Relaxed structures from a DFT study of these cases:
- an O vacancy near the interface of amorphous HfO2 on amorphous InGaZnO4
- an O vacancy with added S near the interface of amorphous HfO2 on amorphous InGaZnO4

They can include metastable forms and reference structures, such as a clean host or a free molecule. Learned potentials proposed many of the starting structures, and made any amorphous part.

A periodic cell (Ga20Hf40In20O159SZn20, charge +1, net moment 1 μB), relaxed in r2SCAN:
260
Lattice="11 0 0 0 11 0 0 0 26.3517" pbc="T T T"
O 7.96 1.025 0.087
O 6.14 8.363 0.101
In 1.81 9.271 0.257
O 4.455 5.684 0.432
O 5.287 0.043 0.459
Ga 0.909 4.334 0.711
O 3.527 8.233 0.67
O 10.373 5.533 0.764
In 9.598 2.118 0.941
Zn 5.318 1.989 1.009
O 0.293 7.888 1.114
O 7.687 9.752 1.54
Zn 7.039 7.468 1.597
O 7.236 5.399 1.694
In 4.916 9.539 1.823
O 0.794 10.243 1.844
In 1.919 1.012 1.898
O 1.891 5.382 1.947
In 9.75 9.509 1.859
O 0.828 2.835 1.981
Zn 7.339 0.564 2.102
O 3.708 2.118 2.15
Ga 9.065 5.476 2.168
In 3.719 6.576 2.207
O 8.848 7.418 2.287
O 6.68 2.374 2.4
Ga 0.74 6.77 2.516
O 9.274 3.63 2.615
O 9.319 0.805 2.667
Zn 2.964 3.742 2.795
O 5.437 7.724 2.784
O 3.248 10.438 2.78
Zn 6.293 4.176 2.944
O 2.069 7.823 3.149
O 4.554 4.82 3.394
O 5.881 10.816 3.396
Ga 1.672 9.617 3.546
O 10.51 5.891 3.595
Zn 4.281 0.926 3.673
In 0.13 3.8 3.781
Zn 8.219 2.437 3.905
O 10.389 9.227 3.918
O 1.228 0.625 4.06
O 2.028 3.981 4.5
In 9.165 7.545 4.502
In 10.206 0.304 4.594
O 7.697 5.942 4.56
In 5.868 7.159 4.763
Ga 6.846 10.326 4.848
O 3.766 6.802 4.871
O 6.792 3.28 5.029
O 7.351 8.617 4.994
O 10.136 2.605 5.142
O 8.173 0.625 5.23
O 3.784 1.724 5.345
In 3.72 4.765 5.402
O 2.186 9.498 5.365
In 2.054 0.615 6.029
Zn 5.48 2.113 6.012
Ga 7.286 4.793 5.953
Ga 3.034 8.013 5.996
O 5.97 0.007 6.34
O 5.663 5.609 6.362
O 9.912 7.471 6.467
O 10.965 10.665 6.479
O 4.741 8.451 6.733
Zn 0.386 8.76 6.755
Ga 10.601 3.008 6.885
Ga 7.727 0.866 7.083
O 1.814 7.421 7.204
O 0.091 4.717 7.321
O 3.258 4.399 7.369
O 8.387 4.833 7.419
O 0.985 1.881 7.473
Ga 4.819 10.125 7.489
Ga 9.8 6.037 7.561
O 9.21 2.066 7.729
O 6.488 2.168 7.666
O 3.106 10.766 7.704
Zn 5.476 6.969 7.781
Zn 1.763 5.603 7.863
O 8.443 10.477 8.055
In 10.386 0.321 8.43
Ga 4.374 4.408 8.837
O 0.603 9.497 8.826
Zn 2.055 2.215 8.975
In 7.888 3.296 8.958
O 6.921 7.327 8.974
O 5.631 10.47 9.093
O 4.38 6.275 9.247
Zn 5.495 1.465 9.337
O 10.139 6.689 9.313
Ga 2.362 10.022 9.268
O 6.148 4.398 9.408
In 7.503 9.204 9.354
O 3.896 2.714 9.455
O 1.994 5.71 9.801
O 3.685 8.941 9.941
Ga 10.874 8.305 10.064
O 7.278 1.699 10.24
O 2.174 0.527 10.257
O 10.057 0.849 10.406
Ga 3.074 7.192 10.396
O 9.056 3.947 10.55
O 1.192 2.823 10.641
In 6.149 6.159 10.583
O 9.288 9.031 10.668
Ga 9.519 5.699 10.757
Ga 1.406 4.564 11.084
O 1.39 7.978 11.057
Ga 4.929 10.121 11.059
O 6.776 9.654 11.311
In 8.351 0.273 11.409
O 4.942 1.006 11.352
Zn 0.639 0.677 11.517
In 3.179 2.112 11.514
O 8.055 6.488 11.536
Zn 6.341 2.322 11.849
O 4.375 6.851 11.844
O 10.906 5.246 11.902
O 2.973 4.194 12.012
In 9.645 3.121 12.423
S 5.779 4.326 12.569
In 8.551 8.428 12.636
O 0.561 10.076 12.593
O 4.186 9.611 12.68
Ga 1.08 8.366 12.916
O 7.87 1.849 12.957
Ga 3.591 5.565 13.007
O 10.832 1.652 13.184
O 2.659 1.244 13.311
O 10.395 7.555 13.259
Zn 5.314 8.231 13.293
Zn 7.511 5.783 13.387
O 2.015 6.66 13.412
O 8.548 10.423 13.355
O 9.156 4.635 13.797
O 7.032 7.62 13.754
O 0.913 3.938 13.937
Zn 10.383 10.78 13.932
Zn 3.12 10.455 14.023
Hf 0.026 5.726 14.062
Hf 1.452 2.197 14.593
O 1.762 8.845 14.729
Hf 7.486 0.925 14.822
O 6.707 4.746 14.831
O 3.941 5.49 14.828
O 4.612 8.118 15.151
Hf 2.812 7.23 15.404
O 0.489 0.326 15.456
O 5.799 2.166 15.474
O 8.682 2.468 15.636
O 6.015 10.66 15.553
O 3.193 2.833 15.707
O 9.714 6.09 15.671
Hf 5.008 4.034 15.775
O 1.266 5.927 15.813
Hf 8.503 4.453 15.899
O 3.082 10.863 15.946
O 8.766 10.942 15.917
O 0.643 2.66 16.466
Hf 5.786 8.896 16.546
Hf 4.672 0.872 16.729
Hf 10.047 1.284 16.711
Hf 1.295 9.818 16.758
O 7.512 8.091 17.015
O 6.91 4.845 17.168
O 2.525 8.125 17.175
O 10.727 8.216 17.173
Hf 10.976 6.198 17.303
O 9.8 4.471 17.528
Hf 2.229 3.295 17.584
O 4.307 4.164 17.633
O 5.05 7.477 17.923
O 10.556 10.674 17.894
O 4.918 10.079 17.987
O 6.004 1.528 18.178
Hf 9.047 8.924 18.158
O 3.485 1.831 18.253
O 1.632 5.075 18.386
Hf 6.657 6.395 18.397
O 2.17 10.364 18.437
O 9.445 1.968 18.489
O 7.983 10.518 18.779
Hf 3.53 8.663 18.994
O 1.153 2.389 19.095
O 8.272 7.254 19.246
Hf 5.244 3.198 19.264
Hf 10.293 3.664 19.364
O 10.628 6.126 19.363
O 5.793 5.277 19.746
Hf 9.78 0.416 19.813
O 1.74 7.889 19.772
Hf 2.603 0.851 19.851
Hf 6.535 0.466 19.957
O 10.015 9.169 19.99
O 8.71 4.636 20.242
O 6.937 2.547 20.279
Hf 1.456 5.908 20.313
O 4.664 1.366 20.459
O 4.366 7.63 20.607
O 3.254 10.008 20.599
O 0.647 0.198 20.724
O 4.104 3.834 20.799
O 9.846 2.264 20.895
Hf 9.324 6.482 20.93
O 0.523 4.215 20.97
Hf 0.766 9.146 21.124
O 8.245 0.312 21.156
O 6.141 9.916 21.417
O 2.397 1.977 21.586
Hf 4.723 5.734 21.596
O 0.194 7.045 21.733
Hf 7.812 3.567 21.8
O 8.093 7.747 21.901
Hf 0.526 2.334 22.012
O 2.626 5.986 21.95
O 6.609 5.192 22.212
Hf 4.311 9.217 22.243
Hf 4.258 2.362 22.395
Hf 8.028 9.714 22.432
O 2.183 8.709 22.579
O 10.188 9.532 22.617
O 9.009 5.345 22.725
O 4.173 0.217 22.86
O 6.334 2.482 22.91
O 5.189 7.349 23.059
O 4.246 4.305 23.226
O 8.91 2.801 23.364
Hf 1.633 6.968 23.439
O 0.67 0.829 23.523
Hf 7.299 6.665 23.532
O 0.588 3.433 23.652
O 8.599 0.041 24.073
O 7.297 8.729 24.1
O 3.391 2.117 24.365
Hf 9.782 4.394 24.439
Hf 10.488 10.415 24.444
O 0.174 6.026 24.542
O 4.072 9.229 24.496
O 6.213 0.309 24.573
Hf 7.426 1.975 24.602
O 3.03 6.329 24.694
Hf 4.22 0.205 24.882
O 5.977 5.815 24.887
O 0.701 8.62 24.895
Hf 1.306 2.02 25.079
O 8.62 6.309 25.104
Hf 4.055 4.322 25.198
Hf 4.67 7.392 25.32
O 8.286 3.608 25.652
O 5.636 3.066 25.771
Hf 10.24 7.26 25.834
Hf 7.333 10.004 25.795
O 9.366 9.202 25.923
O 10.892 0.746 26.003
O 10.798 3.257 25.957
O 2.321 3.681 26.047
O 2.466 0.334 26.115
Zn 6.832 4.748 26.283

A periodic cell (Ga20Hf40In20O159SZn20, charge +1, net moment 1 μB), relaxed in r2SCAN:
260
Lattice="11 0 0 0 11 0 0 0 26.3517" pbc="T T T"
O 7.917 1.029 0.06
O 6.086 8.347 0.088
In 1.743 9.258 0.265
O 4.377 5.673 0.423
O 5.213 0.038 0.463
Ga 0.829 4.307 0.717
O 3.474 8.231 0.666
O 10.298 5.514 0.772
Zn 5.257 1.987 1.032
In 9.571 2.087 0.968
O 0.237 7.876 1.109
O 7.625 9.764 1.522
Zn 6.985 7.468 1.605
O 7.18 5.397 1.696
In 4.861 9.546 1.849
O 0.752 10.239 1.847
In 1.878 1.005 1.938
In 9.696 9.521 1.875
O 0.723 2.798 1.965
O 1.825 5.349 1.952
Zn 7.29 0.572 2.109
O 3.655 2.124 2.183
Ga 9.002 5.476 2.205
In 3.66 6.57 2.216
O 8.802 7.435 2.272
O 6.642 2.389 2.381
Ga 0.693 6.762 2.514
O 9.224 3.623 2.64
O 9.283 0.763 2.655
O 5.38 7.726 2.782
O 3.205 10.426 2.826
Zn 2.956 3.75 2.868
Zn 6.236 4.183 2.982
O 2.028 7.814 3.136
O 4.508 4.873 3.429
O 5.844 10.834 3.414
O 10.459 5.9 3.597
Ga 1.617 9.6 3.587
Zn 4.233 0.921 3.722
In 0.104 3.815 3.794
Zn 8.169 2.453 3.923
O 10.374 9.248 3.929
O 1.209 0.621 4.079
O 1.999 4 4.543
O 7.677 5.978 4.53
In 9.132 7.58 4.509
In 10.185 0.337 4.615
In 5.817 7.2 4.77
Ga 6.828 10.38 4.874
O 6.748 3.319 5.02
O 3.704 6.847 4.956
O 7.318 8.66 4.992
O 8.157 0.693 5.231
O 10.147 2.621 5.178
O 3.741 1.732 5.383
O 2.086 9.469 5.43
In 3.679 4.809 5.493
Ga 7.275 4.833 5.931
In 2.008 0.648 6.081
Zn 5.42 2.187 6.067
Ga 3.022 8.047 6.125
O 5.662 5.653 6.346
O 5.988 0.089 6.37
O 9.921 7.546 6.461
O 10.944 10.763 6.52
Zn 0.389 8.843 6.749
O 4.755 8.514 6.769
Ga 10.602 3.064 6.918
Ga 7.74 0.979 7.098
O 0.09 4.785 7.3
O 8.352 4.909 7.424
O 1.818 7.511 7.391
O 3.267 4.509 7.49
Ga 9.789 6.099 7.537
Ga 4.852 10.193 7.516
O 0.962 1.938 7.6
O 6.479 2.271 7.691
O 3.13 10.812 7.718
O 9.199 2.163 7.783
Zn 5.558 7.001 7.759
Zn 1.727 5.658 7.962
O 8.472 10.613 8.108
In 10.396 0.445 8.516
O 7.09 7.303 8.868
O 0.646 9.645 8.864
In 7.824 3.43 8.981
Zn 2.011 2.281 9.116
Ga 4.211 4.54 9.112
O 5.677 10.536 9.115
O 4.522 6.442 9.289
O 10.309 6.699 9.264
In 7.555 9.207 9.262
Ga 2.424 10.082 9.282
Zn 5.525 1.541 9.378
O 3.869 2.717 9.514
O 6.048 4.382 9.733
O 2.301 5.549 9.894
Ga 10.965 8.33 9.98
O 3.733 9.028 10.02
O 2.226 0.553 10.337
O 7.317 1.799 10.273
Ga 3.204 7.246 10.429
O 9.202 3.978 10.462
O 10.092 1.015 10.594
In 6.321 6.27 10.619
O 9.401 9.124 10.578
Ga 9.649 5.719 10.716
O 1.221 2.828 10.903
O 1.455 7.95 11.023
Ga 5.01 10.132 11.089
Ga 1.628 4.55 11.312
O 6.834 9.56 11.251
In 8.293 0.257 11.362
O 5.1 1.023 11.428
O 8.224 6.571 11.434
Zn 0.716 0.559 11.581
In 3.311 2.053 11.576
Zn 6.446 2.454 11.925
O 3.387 4.19 11.91
O 0.064 5.365 11.851
O 4.545 6.893 11.886
In 9.855 2.906 12.151
In 8.653 8.374 12.461
O 4.315 9.624 12.739
O 0.706 10.044 12.725
S 6.148 4.482 12.883
Ga 1.183 8.304 12.904
O 8.005 1.851 12.95
Ga 3.813 5.564 13.009
O 10.492 7.542 13.333
O 8.604 10.376 13.262
O 2.825 1.175 13.397
O 10.962 1.612 13.359
O 2.186 6.698 13.395
Zn 5.415 8.23 13.356
O 1.376 4.037 13.66
O 7.188 7.776 13.777
O 9.594 4.265 13.874
Hf 0.103 5.645 13.948
Zn 10.497 10.713 14.023
Zn 3.209 10.382 14.113
O 6.826 4.649 14.383
Hf 1.577 2.278 14.479
Hf 7.75 0.82 14.752
O 1.845 8.843 14.826
O 3.985 5.443 14.857
O 4.696 8.006 15.208
O 5.946 2.254 15.328
Zn 8.124 7.401 15.296
Hf 2.857 7.183 15.432
Hf 8.568 4.308 15.643
O 9.566 6.162 15.581
O 9.306 10.896 15.62
O 0.957 0.354 15.695
O 8.75 2.325 15.749
Hf 5.176 4.088 15.718
O 1.207 5.903 15.738
O 3.356 2.656 15.758
O 6.391 10.766 15.803
O 3.83 10.469 16.015
O 0.693 2.863 16.269
Hf 4.756 1.138 16.604
Hf 5.519 9.143 16.643
Hf 10.32 1.303 16.713
O 6.87 5.002 16.776
Hf 1.197 9.652 16.828
O 7.409 8.191 16.883
O 10.638 8.142 17.133
O 2.502 8.011 17.231
Hf 10.942 6.122 17.27
O 9.757 4.438 17.381
Hf 2.249 3.303 17.527
O 4.401 4.137 17.566
O 5.005 7.509 17.942
O 10.542 10.602 17.903
O 6.003 1.556 18.117
O 3.492 1.848 18.244
Hf 8.994 8.876 18.198
O 1.622 5.086 18.328
Hf 6.538 6.336 18.29
O 9.438 1.923 18.411
O 2.209 10.324 18.367
O 5.058 10.048 18.471
O 7.955 10.491 18.672
O 1.086 2.312 18.87
O 8.149 7.194 19.141
Hf 3.478 8.614 19.077
Hf 5.191 3.141 19.277
Hf 10.177 3.639 19.312
O 10.541 6.056 19.3
O 5.774 5.215 19.667
Hf 6.357 0.286 19.843
Hf 9.668 0.395 19.771
Hf 2.55 0.812 19.794
O 1.633 7.865 19.769
O 9.931 9.077 19.981
O 8.621 4.598 20.184
O 6.854 2.481 20.259
Hf 1.371 5.877 20.301
O 4.583 1.306 20.441
O 4.251 7.557 20.633
O 0.55 0.172 20.652
O 3.064 9.966 20.658
O 9.758 2.224 20.84
O 4.043 3.813 20.79
O 0.476 4.121 20.854
Hf 9.226 6.458 20.896
O 8.116 0.207 21.06
Hf 0.708 9.136 21.142
O 6.02 9.847 21.431
O 2.304 1.959 21.506
Hf 4.635 5.688 21.613
O 0.099 6.976 21.694
Hf 7.708 3.519 21.765
O 2.52 5.922 21.943
O 8.002 7.718 21.856
Hf 0.433 2.269 21.992
O 6.528 5.169 22.18
Hf 4.208 9.198 22.294
Hf 4.169 2.324 22.387
Hf 7.937 9.685 22.416
O 2.083 8.651 22.603
O 10.117 9.502 22.588
O 8.938 5.315 22.665
O 4.085 0.199 22.865
O 6.238 2.466 22.893
O 5.095 7.318 23.064
O 4.164 4.279 23.22
O 8.832 2.76 23.313
Hf 1.543 6.907 23.449
O 0.608 0.787 23.493
Hf 7.216 6.643 23.521
O 0.504 3.398 23.605
O 8.525 0.007 24.038
O 7.217 8.696 24.08
O 3.303 2.096 24.338
Hf 9.693 4.371 24.403
Hf 10.411 10.373 24.436
O 0.093 5.984 24.548
O 4.003 9.221 24.496
O 6.14 0.292 24.571
Hf 7.356 1.958 24.588
O 2.957 6.309 24.685
Hf 4.148 0.2 24.902
O 5.907 5.795 24.881
O 0.622 8.582 24.896
Hf 1.222 1.994 25.064
O 8.557 6.294 25.055
Hf 3.974 4.303 25.2
Hf 4.604 7.374 25.336
O 8.172 3.626 25.57
O 5.541 3.046 25.77
Hf 10.164 7.233 25.847
Hf 7.271 9.989 25.791
O 10.704 3.238 25.929
O 9.29 9.177 25.903
O 10.819 0.711 25.964
O 2.23 3.66 26.024
O 2.398 0.336 26.117
Zn 6.748 4.733 26.301

A periodic cell (Ga20Hf40In20O159SZn20, charge +1, net moment 1 μB), relaxed in r2SCAN:
260
Lattice="11 0 0 0 11 0 0 0 26.3517" pbc="T T T"
O 7.899 1.01 0.073
O 6.074 8.343 0.108
In 1.743 9.256 0.251
O 4.381 5.666 0.436
O 5.219 0.03 0.466
Ga 0.843 4.309 0.714
O 3.463 8.22 0.676
O 10.319 5.523 0.794
In 9.545 2.095 0.94
Zn 5.264 1.976 1.02
O 0.228 7.883 1.114
O 7.633 9.742 1.535
Zn 6.983 7.454 1.609
O 7.181 5.382 1.698
In 4.864 9.524 1.834
O 0.75 10.235 1.848
In 1.879 0.998 1.914
In 9.7 9.506 1.866
O 0.755 2.806 1.976
O 1.833 5.351 1.957
Zn 7.287 0.554 2.099
O 3.66 2.11 2.17
Ga 9.005 5.465 2.198
In 3.665 6.563 2.223
O 8.797 7.413 2.29
O 6.636 2.368 2.394
Ga 0.684 6.753 2.505
O 9.226 3.617 2.633
O 9.274 0.785 2.663
Zn 2.935 3.735 2.832
O 5.385 7.712 2.799
O 3.209 10.421 2.802
Zn 6.242 4.165 2.97
O 2.016 7.801 3.146
O 4.508 4.825 3.424
O 5.844 10.811 3.409
O 10.463 5.885 3.606
Ga 1.63 9.596 3.562
Zn 4.24 0.913 3.694
In 0.1 3.801 3.783
Zn 8.175 2.426 3.906
O 10.356 9.232 3.924
O 1.212 0.61 4.074
O 1.996 3.973 4.53
In 9.133 7.551 4.51
In 10.189 0.316 4.602
O 7.664 5.952 4.55
In 5.828 7.172 4.79
O 3.724 6.811 4.909
Ga 6.826 10.34 4.858
O 6.758 3.29 5.023
O 7.323 8.626 5
O 8.158 0.639 5.235
O 10.145 2.598 5.162
O 3.764 1.715 5.369
O 2.135 9.471 5.392
In 3.679 4.778 5.452
Ga 7.268 4.802 5.948
Zn 5.459 2.113 6.041
In 2.035 0.605 6.059
Ga 3.022 8.016 6.06
O 5.974 0.015 6.361
O 5.652 5.621 6.375
O 9.912 7.492 6.462
O 10.949 10.702 6.495
Zn 0.385 8.788 6.748
O 4.744 8.44 6.771
Ga 10.624 3.015 6.899
Ga 7.745 0.885 7.098
O 0.112 4.727 7.321
O 1.799 7.437 7.27
O 3.274 4.443 7.44
O 8.397 4.848 7.394
O 0.995 1.889 7.536
Ga 9.819 6.047 7.545
Ga 4.836 10.123 7.518
O 9.23 2.083 7.749
O 6.51 2.194 7.664
O 3.119 10.755 7.711
Zn 5.483 6.946 7.837
Zn 1.762 5.62 7.946
O 8.467 10.521 8.104
In 10.412 0.358 8.478
O 0.644 9.55 8.825
In 7.904 3.343 8.948
Ga 4.386 4.418 8.932
Zn 2.054 2.229 9.049
O 6.957 7.287 8.99
O 5.668 10.488 9.102
O 4.431 6.275 9.336
O 10.2 6.694 9.288
In 7.538 9.164 9.327
Ga 2.406 10.031 9.295
Zn 5.551 1.479 9.358
O 3.921 2.686 9.449
O 6.169 4.39 9.491
O 2.006 5.757 9.874
Ga 10.938 8.296 10.009
O 3.739 8.958 9.96
O 7.328 1.756 10.25
O 2.225 0.535 10.297
Ga 3.143 7.214 10.446
O 10.131 0.938 10.485
O 9.135 3.975 10.511
O 9.381 9.094 10.608
In 6.247 6.14 10.708
O 1.263 2.839 10.775
Ga 9.557 5.732 10.762
O 1.433 8.051 11.059
Ga 4.991 10.135 11.084
Ga 1.525 4.584 11.193
O 6.835 9.646 11.277
In 8.36 0.273 11.35
O 5.054 1.031 11.38
In 3.289 2.114 11.538
O 8.151 6.584 11.512
Zn 0.713 0.624 11.571
O 3.276 4.266 11.814
Zn 6.418 2.42 11.888
O 10.961 5.287 11.893
O 4.461 6.902 11.911
In 9.751 3.027 12.288
In 8.634 8.4 12.532
S 5.978 4.428 12.729
O 4.229 9.642 12.699
O 0.799 10.129 12.768
O 7.981 1.869 12.931
Ga 1.172 8.362 12.935
Ga 3.689 5.554 13.025
O 8.693 10.434 13.245
O 10.956 1.667 13.284
O 10.488 7.566 13.313
Zn 5.321 8.237 13.334
O 2.82 1.25 13.359
O 2.13 6.729 13.421
O 1.371 4.088 13.703
O 7.117 8.043 13.831
O 9.578 4.295 13.975
Hf 0.085 5.686 14.001
Zn 10.556 10.763 14.047
Zn 3.166 10.446 14.098
Hf 1.57 2.321 14.486
Hf 7.798 0.808 14.743
O 6.971 5.179 14.801
O 3.947 5.463 14.862
O 1.832 8.868 14.854
Zn 7.785 7.061 15.243
O 4.679 8.049 15.221
O 5.954 2.422 15.335
Hf 2.853 7.206 15.455
O 9.574 6.186 15.642
O 9.323 10.891 15.634
O 0.942 0.381 15.675
O 8.754 2.318 15.746
Hf 5.335 4.275 15.73
O 3.26 2.612 15.761
Hf 8.592 4.322 15.781
O 1.21 5.925 15.77
O 6.389 10.854 15.79
O 3.858 10.541 15.994
O 0.649 2.891 16.27
Hf 4.742 1.25 16.552
Hf 5.544 9.191 16.63
Hf 10.318 1.328 16.733
Hf 1.184 9.676 16.833
O 7.378 8.134 16.877
O 6.916 4.87 17.134
O 2.472 8.031 17.247
O 10.655 8.178 17.166
Hf 10.95 6.165 17.295
Hf 2.245 3.325 17.508
O 4.385 4.146 17.527
O 9.797 4.461 17.46
O 4.964 7.516 17.908
O 10.553 10.632 17.912
O 5.976 1.567 18.11
Hf 8.974 8.877 18.169
O 3.489 1.89 18.255
O 9.421 1.938 18.429
O 1.635 5.107 18.35
Hf 6.52 6.392 18.38
O 2.226 10.346 18.359
O 5.088 10.018 18.502
O 7.948 10.496 18.647
O 1.073 2.325 18.867
Hf 3.48 8.626 19.066
O 8.157 7.238 19.186
Hf 5.187 3.18 19.252
Hf 10.184 3.641 19.342
O 10.551 6.087 19.335
O 5.7 5.28 19.74
Hf 6.337 0.293 19.814
Hf 9.66 0.391 19.77
Hf 2.547 0.832 19.783
O 1.638 7.872 19.783
O 9.938 9.105 19.966
O 8.628 4.623 20.218
O 6.841 2.518 20.253
Hf 1.377 5.881 20.302
O 4.581 1.308 20.436
O 4.255 7.59 20.648
O 0.545 0.193 20.661
O 3.044 9.978 20.661
O 4.041 3.804 20.795
O 9.748 2.223 20.861
O 0.483 4.123 20.879
Hf 9.238 6.479 20.917
O 8.096 0.208 21.045
Hf 0.714 9.151 21.132
O 6.012 9.853 21.444
O 2.304 1.959 21.512
Hf 4.634 5.693 21.619
O 0.105 6.992 21.721
Hf 7.7 3.525 21.762
O 7.994 7.729 21.875
Hf 0.434 2.261 21.989
O 2.527 5.932 21.95
O 6.527 5.165 22.208
Hf 4.2 9.197 22.281
Hf 4.172 2.323 22.375
Hf 7.915 9.698 22.414
O 2.077 8.662 22.613
O 10.105 9.518 22.588
O 8.937 5.34 22.698
O 4.077 0.199 22.866
O 6.237 2.455 22.902
O 5.098 7.322 23.08
O 4.163 4.274 23.224
O 8.817 2.774 23.325
Hf 1.54 6.914 23.443
O 0.612 0.782 23.502
Hf 7.22 6.643 23.53
O 0.494 3.388 23.615
O 8.518 0.02 24.043
O 7.221 8.698 24.098
O 3.304 2.096 24.346
Hf 9.696 4.364 24.405
Hf 10.404 10.377 24.427
O 3.992 9.218 24.509
O 6.138 0.282 24.57
Hf 7.349 1.951 24.586
O 0.093 5.983 24.555
O 2.954 6.305 24.695
Hf 4.146 0.198 24.893
O 5.905 5.79 24.89
O 0.615 8.585 24.898
Hf 1.225 1.998 25.063
O 8.547 6.282 25.093
Hf 3.983 4.298 25.198
Hf 4.596 7.368 25.331
O 8.203 3.592 25.616
O 5.556 3.041 25.769
Hf 10.163 7.23 25.845
Hf 7.265 9.98 25.793
O 10.721 3.248 25.944
O 9.29 9.178 25.911
O 10.811 0.722 25.971
O 2.244 3.656 26.034
O 2.395 0.329 26.121
Zn 6.768 4.729 26.29
